Relaxed surfaces of TiRhBi (F-43m)

Miller indices refer to the conventional cell with roughly a = 6.2 Å. A slab's termination, or an adsorbate's site, needn't be the most stable one. Unless it was free, the lattice is the bulk crystal's, which may come from another functional.

A (100) slab (10 Bi, 10 Rh and 10 Ti atoms), relaxed in r2SCAN:
30
Lattice="6.2308 0 0 0 6.2308 0 0 0 30.2769" pbc="T T F"
Rh 1.558 4.673 7.733
Bi 3.383 0.268 8.656
Bi 5.963 2.848 8.656
Ti 2.879 3.352 9.147
Ti 0.237 5.994 9.147
Rh 1.558 1.558 10.468
Rh 4.673 4.673 10.468
Ti 0.008 3.124 11.94
Ti 3.107 6.222 11.94
Bi 6.222 0.009 12.07
Bi 3.124 3.107 12.07
Rh 4.673 1.558 13.587
Rh 1.558 4.673 13.575
Bi 3.112 0 15.138
Ti 6.23 0 15.138
Bi 0.003 3.115 15.138
Ti 3.117 3.115 15.138
Rh 1.558 1.558 16.702
Rh 4.673 4.673 16.69
Bi 3.124 3.124 18.207
Bi 6.222 6.222 18.207
Ti 3.107 0.008 18.337
Ti 0.008 3.107 18.337
Rh 4.673 1.558 19.809
Rh 1.558 4.673 19.809
Ti 0.237 0.236 21.13
Ti 2.879 2.879 21.13
Bi 5.963 3.383 21.621
Bi 3.383 5.963 21.621
Rh 1.558 1.558 22.544

A (100) slab (5 Bi, 5 Rh and 5 Ti atoms), relaxed in r2SCAN with the first 6 atoms held:
15
Lattice="4.4058 0 0 0 4.4058 0 0 0 28.7192" pbc="T T F"
Ti 0 0 12.023
Bi 2.203 2.203 12.023
Rh 0 2.203 13.581
Bi 0 0 15.138
Ti 2.203 2.203 15.138
Rh 2.203 0 16.696
Rh 0 2.203 7.546
Bi 0 0 8.894
Ti 2.203 2.203 8.923
Rh 2.203 0 10.479
Bi 2.203 2.203 18.207
Ti 0 0 18.306
Rh 0 2.203 19.793
Ti 2.203 2.203 21.147
Bi 0 0 21.6

A (110) slab (7 Bi, 7 Rh and 7 Ti atoms), relaxed in r2SCAN:
21
Lattice="4.4058 0 0 0 6.2308 0 0 0 27.9174" pbc="T T F"
Bi 0 3.325 7.027
Ti 0 0.133 7.598
Rh 2.203 1.591 7.571
Ti 2.203 3.041 9.457
Rh 0 4.66 9.503
Bi 2.203 6.144 9.639
Bi 0 3.082 11.72
Rh 2.203 1.508 11.787
Ti 0 6.199 11.783
Ti 2.203 3.06 13.959
Rh 0 4.621 13.959
Bi 2.203 6.166 13.959
Rh 2.203 1.508 16.131
Ti 0 6.199 16.134
Bi 0 3.082 16.197
Bi 2.203 6.144 18.279
Rh 0 4.66 18.415
Ti 2.203 3.041 18.46
Ti 0 0.133 20.32
Rh 2.203 1.591 20.347
Bi 0 3.325 20.89

A (311) slab (8 Bi, 8 Rh and 8 Ti atoms), relaxed in r2SCAN with the first 10 atoms held:
24
Lattice="4.4058 0 0 -2.2029 7.3062 0 0 0 29.2595" pbc="T T F"
Bi 2.203 5.978 11.577
Ti 2.203 0.664 12.516
Rh 0 5.314 12.986
Bi 0 2.657 13.456
Ti 2.203 4.649 14.395
Rh 2.203 1.993 14.865
Bi 0 6.642 15.334
Ti 0 1.328 16.274
Rh 2.203 5.978 16.743
Bi 2.203 3.321 17.213
Rh 2.202 0.483 7.56
Bi -0.003 5.157 7.698
Ti 2.202 7.185 8.765
Rh 2.199 4.712 9.256
Bi 2.203 2.029 9.692
Ti -0.001 3.988 10.578
Rh 0 1.315 11.124
Ti 0 5.33 18.054
Rh 0 2.752 18.666
Bi 0.001 0.038 19.216
Ti 2.203 1.888 20.001
Ti 2.203 4.493 19.96
Rh 0.001 5.974 20.24
Bi 0.001 3.343 21.456

A (331) slab (10 Bi, 10 Rh and 10 Ti atoms), relaxed in r2SCAN with the first 12 atoms held:
30
Lattice="4.4058 0 0 2.2029 9.6022 0 0 0 28.2796" pbc="T T F"
Bi 4.406 4.043 11.638
Rh 2.203 2.527 11.996
Ti 4.406 1.011 12.353
Bi 2.203 7.581 13.068
Rh 4.406 6.065 13.425
Ti 2.203 4.548 13.782
Bi 2.203 1.516 14.497
Rh 0 0 14.855
Ti 4.406 8.086 15.212
Bi 4.406 5.054 15.927
Rh 2.203 3.538 16.284
Ti 4.406 2.022 16.641
Bi 4.406 2.979 7.298
Rh 2.203 1.498 7.91
Ti 4.406 0.06 8.279
Bi 2.203 6.682 8.484
Rh 4.406 5.054 9.168
Ti 2.203 3.59 9.399
Bi 2.203 0.463 10.319
Rh 2.203 8.572 10.555
Ti 4.406 7.001 10.809
Bi 2.203 8.569 17.283
Rh 4.406 7.071 17.753
Ti 2.203 5.739 17.998
Rh 4.406 0.985 18.941
Ti 4.406 4.184 18.911
Bi 2.203 2.431 19.055
Ti 4.406 9.12 19.251
Rh 2.203 4.912 20.102
Bi 4.406 6.615 20.584
